Relaxed surfaces of Ba2RhH2 (I4/mmm)

Miller indices refer to the conventional cell with roughly a = 4.0 Å, c = 16.2 Å. A slab's termination, or an adsorbate's site, needn't be the most stable one. Unless it was free, the lattice is the bulk crystal's, which may come from another functional.

A (001) slab (4 Ba, 4 H and 2 Rh atoms, net moment 0.2 μB), relaxed in r2SCAN:
10
Lattice="3.9183 0 0 0 3.9183 0 0 0 27.423" pbc="T T F"
H 1.959 1.959 7.931
Ba 0 0 7.995
Rh 1.959 1.959 9.651
H 1.959 1.959 11.344
Ba 0 0 11.566
Ba 1.959 1.959 15.857
H 0 0 16.079
Rh 0 0 17.772
Ba 1.959 1.959 19.428
H 0 0 19.492

A (001) slab with H added as an adsorbate (16 Ba, 17 H and 8 Rh atoms, net moment 0.5 μB), relaxed in r2SCAN with the first 20 atoms held:
41
Lattice="7.8366 0 0 0 7.8366 0 0 0 27.423" pbc="T T F"
Ba 0 0 6.745
Ba 3.918 0 6.745
H 1.959 1.959 6.681
H 5.877 1.959 6.681
Ba 0 3.918 6.745
Ba 3.918 3.918 6.745
H 1.959 5.877 6.681
H 5.877 5.877 6.681
Rh 1.959 1.959 8.401
Rh 5.877 1.959 8.401
Rh 1.959 5.877 8.401
Rh 5.877 5.877 8.401
H 1.959 1.959 10.094
H 5.877 1.959 10.094
H 1.959 5.877 10.094
H 5.877 5.877 10.094
Ba 0 0 10.316
Ba 3.918 0 10.316
Ba 0 3.918 10.316
Ba 3.918 3.918 10.316
Ba 1.972 5.877 14.682
Ba 5.864 5.877 14.682
Ba 1.966 1.959 14.857
Ba 5.871 1.959 14.857
H 0 3.952 14.85
H 0 7.803 14.85
H 3.918 3.958 15.174
H 3.918 7.797 15.174
Rh 0 3.975 16.542
Rh 0 7.78 16.542
Rh 3.918 0.011 16.857
Rh 3.918 3.907 16.857
H 0 3.986 18.246
Ba 1.975 5.877 18.245
Ba 5.862 5.877 18.245
H 0 7.769 18.246
Ba 1.84 1.959 18.492
Ba 5.997 1.959 18.492
H 3.918 0.077 18.595
H 3.918 3.842 18.595
H 0 1.959 20.309

A (001) slab (16 Ba, 16 H and 8 Rh atoms, net moment 0.9 μB), relaxed in r2SCAN with the first 20 atoms held:
40
Lattice="7.8366 0 0 0 7.8366 0 0 0 27.423" pbc="T T F"
Ba 0 0 6.745
Ba 3.918 0 6.745
H 1.959 1.959 6.681
H 5.877 1.959 6.681
Ba 0 3.918 6.745
Ba 3.918 3.918 6.745
H 1.959 5.877 6.681
H 5.877 5.877 6.681
Rh 1.959 1.959 8.401
Rh 5.877 1.959 8.401
Rh 1.959 5.877 8.401
Rh 5.877 5.877 8.401
H 1.959 1.959 10.094
H 5.877 1.959 10.094
H 1.959 5.877 10.094
H 5.877 5.877 10.094
Ba 0 0 10.316
Ba 3.918 0 10.316
Ba 0 3.918 10.316
Ba 3.918 3.918 10.316
H 0.024 0.024 14.709
Ba 1.99 1.99 14.734
Ba 5.896 1.99 14.734
Ba 1.99 5.896 14.734
Ba 5.896 5.896 14.735
H 3.943 0.025 14.999
H 0.025 3.943 14.999
H 3.942 3.942 15.218
Rh 0.025 0.025 16.41
Rh 3.945 0.026 16.686
Rh 0.026 3.945 16.686
Rh 3.944 3.944 16.901
H 0.027 0.027 18.111
Ba 1.961 1.961 18.318
Ba 5.929 1.962 18.318
Ba 1.962 5.929 18.318
Ba 5.929 5.929 18.318
H 3.946 0.028 18.41
H 0.028 3.946 18.41
H 3.945 3.945 18.635

A (001) slab with CH3 added as an adsorbate (16 Ba, 1 C, 19 H and 8 Rh atoms, net moment 0.7 μB), relaxed in r2SCAN with the first 20 atoms held:
44
Lattice="7.8366 0 0 0 7.8366 0 0 0 27.423" pbc="T T F"
Ba 0 0 6.745
Ba 3.918 0 6.745
H 1.959 1.959 6.681
H 5.877 1.959 6.681
Ba 0 3.918 6.745
Ba 3.918 3.918 6.745
H 1.959 5.877 6.681
H 5.877 5.877 6.681
Rh 1.959 1.959 8.401
Rh 5.877 1.959 8.401
Rh 1.959 5.877 8.401
Rh 5.877 5.877 8.401
H 1.959 1.959 10.094
H 5.877 1.959 10.094
H 1.959 5.877 10.094
H 5.877 5.877 10.094
Ba 0 0 10.316
Ba 3.918 0 10.316
Ba 0 3.918 10.316
Ba 3.918 3.918 10.316
Ba 5.877 1.945 14.735
Ba 5.877 5.896 14.729
Ba 1.959 1.961 14.937
Ba 1.959 5.881 14.949
H 3.95 3.921 14.955
H 7.804 3.921 14.955
H 3.952 0.002 15.201
H 7.803 0.002 15.201
Rh 3.983 3.918 16.647
Rh 7.772 3.918 16.647
Rh 0.025 0.002 16.882
Rh 3.893 0.002 16.882
Ba 5.877 1.927 18.282
Ba 5.877 5.909 18.274
H 4.014 3.918 18.352
H 7.741 3.918 18.352
H 0.08 0.001 18.623
H 3.838 0.001 18.623
Ba 1.959 2.095 18.563
Ba 1.959 5.74 18.576
C 1.959 3.828 20.846
H 1.083 3.232 21.165
H 2.836 3.232 21.165
H 1.959 4.68 21.547

A (001) slab with CH3 added as an adsorbate (16 Ba, 1 C, 19 H and 8 Rh atoms, net moment 0.3 μB), relaxed in r2SCAN with the first 20 atoms held:
44
Lattice="7.8366 0 0 0 7.8366 0 0 0 27.423" pbc="T T F"
Ba 0 0 6.745
Ba 3.918 0 6.745
H 1.959 1.959 6.681
H 5.877 1.959 6.681
Ba 0 3.918 6.745
Ba 3.918 3.918 6.745
H 1.959 5.877 6.681
H 5.877 5.877 6.681
Rh 1.959 1.959 8.401
Rh 5.877 1.959 8.401
Rh 1.959 5.877 8.401
Rh 5.877 5.877 8.401
H 1.959 1.959 10.094
H 5.877 1.959 10.094
H 1.959 5.877 10.094
H 5.877 5.877 10.094
Ba 0 0 10.316
Ba 3.918 0 10.316
Ba 0 3.918 10.316
Ba 3.918 3.918 10.316
Ba 5.877 1.941 14.671
Ba 5.877 5.9 14.665
Ba 1.959 1.956 14.848
H 3.953 3.921 14.833
H 7.802 3.921 14.833
Ba 1.959 5.887 14.865
H 3.952 0.003 15.2
H 7.803 0.003 15.2
Rh 3.982 3.918 16.526
Rh 7.773 3.918 16.526
Rh 0.021 0.002 16.881
Rh 3.897 0.002 16.881
Ba 5.877 1.932 18.242
H 4.003 3.917 18.23
H 7.752 3.917 18.23
Ba 5.877 5.903 18.232
Ba 1.959 2.092 18.502
Ba 1.959 5.743 18.512
H 0.081 0 18.623
H 3.837 0 18.623
C 1.959 3.833 20.782
H 1.083 3.24 21.11
H 2.835 3.24 21.11
H 1.959 4.691 21.476

A (001) slab (16 Ba, 16 H and 8 Rh atoms, net moment 1.2 μB), relaxed in r2SCAN with the first 20 atoms held:
40
Lattice="7.8366 0 0 0 7.8366 0 0 0 27.423" pbc="T T F"
Ba 0 0 6.745
Ba 3.918 0 6.745
H 1.959 1.959 6.681
H 5.877 1.959 6.681
Ba 0 3.918 6.745
Ba 3.918 3.918 6.745
H 1.959 5.877 6.681
H 5.877 5.877 6.681
Rh 1.959 1.959 8.401
Rh 5.877 1.959 8.401
Rh 1.959 5.877 8.401
Rh 5.877 5.877 8.401
H 1.959 1.959 10.094
H 5.877 1.959 10.094
H 1.959 5.877 10.094
H 5.877 5.877 10.094
Ba 0 0 10.316
Ba 3.918 0 10.316
Ba 0 3.918 10.316
Ba 3.918 3.918 10.316
Ba 1.959 1.953 14.752
Ba 5.877 1.95 14.754
Ba 1.959 5.886 14.753
Ba 5.877 5.889 14.754
H 3.922 3.92 14.859
H 7.833 3.92 14.859
H 0.003 0.002 15.151
H 3.915 0.002 15.151
Rh 3.92 3.919 16.553
Rh 7.835 3.919 16.553
Rh 0.004 0 16.834
Rh 3.914 0 16.834
Ba 1.959 1.987 18.34
Ba 5.877 1.983 18.336
H 3.92 3.917 18.264
H 7.835 3.917 18.264
Ba 1.959 5.848 18.341
Ba 5.877 5.852 18.336
H 0.003 7.835 18.566
H 3.915 7.835 18.566

A (001) slab (4 Ba, 4 H and 2 Rh atoms, net moment 0.3 μB), relaxed in r2SCAN+rVV10:
10
Lattice="3.9183 0 0 0 3.9183 0 0 0 27.4132" pbc="T T F"
H 1.959 1.959 7.998
Ba 0 0 8.075
Rh 1.959 1.959 9.719
H 1.959 1.959 11.413
Ba 0 0 11.619
Ba 1.959 1.959 15.794
H 0 0 16.001
Rh 0 0 17.694
Ba 1.959 1.959 19.338
H 0 0 19.415
